Relaxed surfaces of FeCoIr2 (I-4m2)

Miller indices refer to the conventional cell with roughly a = 3.7 Å, c = 7.5 Å. A slab's termination, or an adsorbate's site, needn't be the most stable one. Unless it was free, the lattice is the bulk crystal's, which may come from another functional.

A (112) slab (5 Co, 5 Fe and 10 Ir atoms, net moment 25.8 μB), relaxed in r2SCAN:
20
Lattice="4.576 0 0 0 5.2465 0 0 0 22.9177" pbc="T T F"
Fe 0.033 0.009 7.164
Co 2.296 1.325 7.221
Ir 0.004 2.66 7.216
Ir 2.284 3.906 7.208
Ir 3.066 0.005 9.303
Ir 0.774 1.29 9.301
Fe 3.067 2.625 9.308
Co 0.776 3.932 9.292
Co 3.856 1.3 11.459
Ir 1.568 2.614 11.459
Ir 3.856 3.931 11.459
Fe 1.568 5.244 11.459
Ir 0.07 0.005 13.614
Ir 2.363 1.29 13.617
Fe 0.07 2.625 13.61
Co 2.361 3.932 13.625
Co 0.84 1.325 15.697
Ir 3.132 2.66 15.702
Ir 0.853 3.906 15.71
Fe 3.104 0.009 15.754

A (213) slab (8 Co, 8 Fe and 16 Ir atoms, net moment 42.5 μB), relaxed in r2SCAN with the first 12 atoms held:
32
Lattice="4.576 0 0 1.5038 8.158 0 0 0 25.0329" pbc="T T F"
Ir 5.36 5.76 10.616
Fe 3.072 7.025 10.961
Co 3.856 0.133 11.307
Ir 1.568 1.398 11.653
Ir 3.856 2.663 11.998
Fe 1.568 3.929 12.344
Co 3.856 5.194 12.689
Ir 1.568 6.459 13.035
Ir 3.856 7.724 13.38
Fe 4.64 0.832 13.726
Co 2.352 2.097 14.072
Ir 4.64 3.362 14.417
Co 2.353 1.377 7.356
Ir 4.605 2.64 7.629
Ir 2.309 3.844 7.899
Fe 4.621 5.111 8.213
Co 2.299 6.343 8.605
Ir 4.549 7.594 8.899
Ir 0.757 0.664 9.148
Fe 3.085 1.987 9.59
Co 0.807 3.237 9.932
Ir 3.079 4.525 10.282
Ir 2.351 4.593 14.761
Fe 4.632 5.89 15.079
Co 2.375 7.138 15.463
Ir 3.162 0.285 15.881
Ir 0.891 1.533 16.133
Fe 3.127 2.773 16.48
Co 0.845 4.036 16.78
Ir 3.123 5.302 17.124
Ir 5.409 6.471 17.409
Fe 3.001 7.781 17.699

A (101) slab (4 Co, 4 Fe and 8 Ir atoms, net moment 20.8 μB), relaxed in r2SCAN with the first 6 atoms held:
16
Lattice="3.7099 0 0 -1.8549 4.1831 0 0 0 26.7894" pbc="T T F"
Ir 0 1.716 11.316
Ir 1.855 3.396 12.148
Fe 1.855 0.893 12.979
Co 0 2.573 13.81
Ir 0 0.07 14.642
Ir 1.855 1.751 15.473
Co 1.855 1.722 7.345
Ir 0 3.357 8.07
Ir 0 0.848 8.774
Fe 1.855 2.579 9.655
Co 1.855 0.057 10.482
Fe 0 3.423 16.287
Co 0 0.935 17.138
Ir 1.855 2.606 18.003
Ir 1.855 0.102 18.717
Fe 0 1.664 19.448

A (111) slab (18 Co, 18 Fe and 36 Ir atoms, net moment 96 μB), relaxed in r2SCAN:
72
Lattice="5.2465 0 0 0 15.8888 0 0 0 25.4626" pbc="T T F"
Fe 0.024 15.843 7.23
Ir 2.615 15.799 7.313
Ir 1.309 13.646 7.838
Co 3.91 13.662 7.846
Ir 3.928 5.646 7.91
Co 1.292 5.663 7.865
Fe 2.589 3.549 8.373
Fe 5.234 11.478 8.388
Ir 5.236 3.52 8.471
Ir 2.588 11.504 8.471
Co 1.314 1.358 8.949
Ir 3.946 1.374 8.895
Ir 1.356 9.306 9.072
Co 3.93 9.343 9.064
Ir 2.609 7.126 9.5
Fe 5.246 7.126 9.532
Ir 5.244 15.039 9.642
Fe 2.619 14.999 9.658
Ir 1.325 4.891 10.262
Co 3.943 4.87 10.268
Co 1.31 12.823 10.26
Ir 3.967 12.818 10.26
Fe 0.008 2.676 10.898
Ir 2.622 2.668 10.857
Ir 0 10.61 10.863
Fe 2.635 10.626 10.89
Ir 1.313 0.474 11.505
Co 3.936 0.501 11.469
Co 1.308 8.406 11.475
Ir 3.939 8.388 11.477
Fe 2.628 6.229 12.1
Ir 5.246 6.21 12.101
Ir 2.631 14.164 12.127
Fe 5.242 14.176 12.142
Co 1.332 4.009 12.731
Ir 3.93 4.009 12.731
Ir 1.318 11.954 12.731
Co 3.948 11.954 12.731
Ir 2.631 9.744 13.335
Fe 5.242 9.732 13.321
Fe 2.628 1.79 13.363
Ir 5.246 1.809 13.361
Ir 1.313 7.545 13.958
Co 3.936 7.518 13.994
Co 1.308 15.502 13.987
Ir 3.939 15.52 13.986
Fe 0.008 5.343 14.564
Ir 2.622 5.351 14.605
Ir 0 13.298 14.6
Fe 2.635 13.282 14.573
Ir 1.325 3.128 15.2
Co 3.943 3.149 15.195
Co 1.31 11.085 15.203
Ir 3.967 11.089 15.203
Fe 2.619 8.909 15.805
Ir 5.244 8.868 15.821
Fe 5.246 0.892 15.93
Ir 2.609 0.892 15.962
Ir 1.356 14.601 16.39
Co 3.93 14.564 16.398
Co 1.314 6.661 16.514
Ir 3.946 6.645 16.567
Ir 5.236 4.499 16.991
Ir 2.588 12.403 16.991
Fe 2.589 4.47 17.089
Fe 5.234 12.429 17.074
Co 1.292 2.356 17.598
Ir 3.928 2.373 17.552
Co 3.91 10.245 17.617
Ir 1.309 10.261 17.625
Ir 2.615 8.108 18.149
Fe 0.024 8.064 18.232
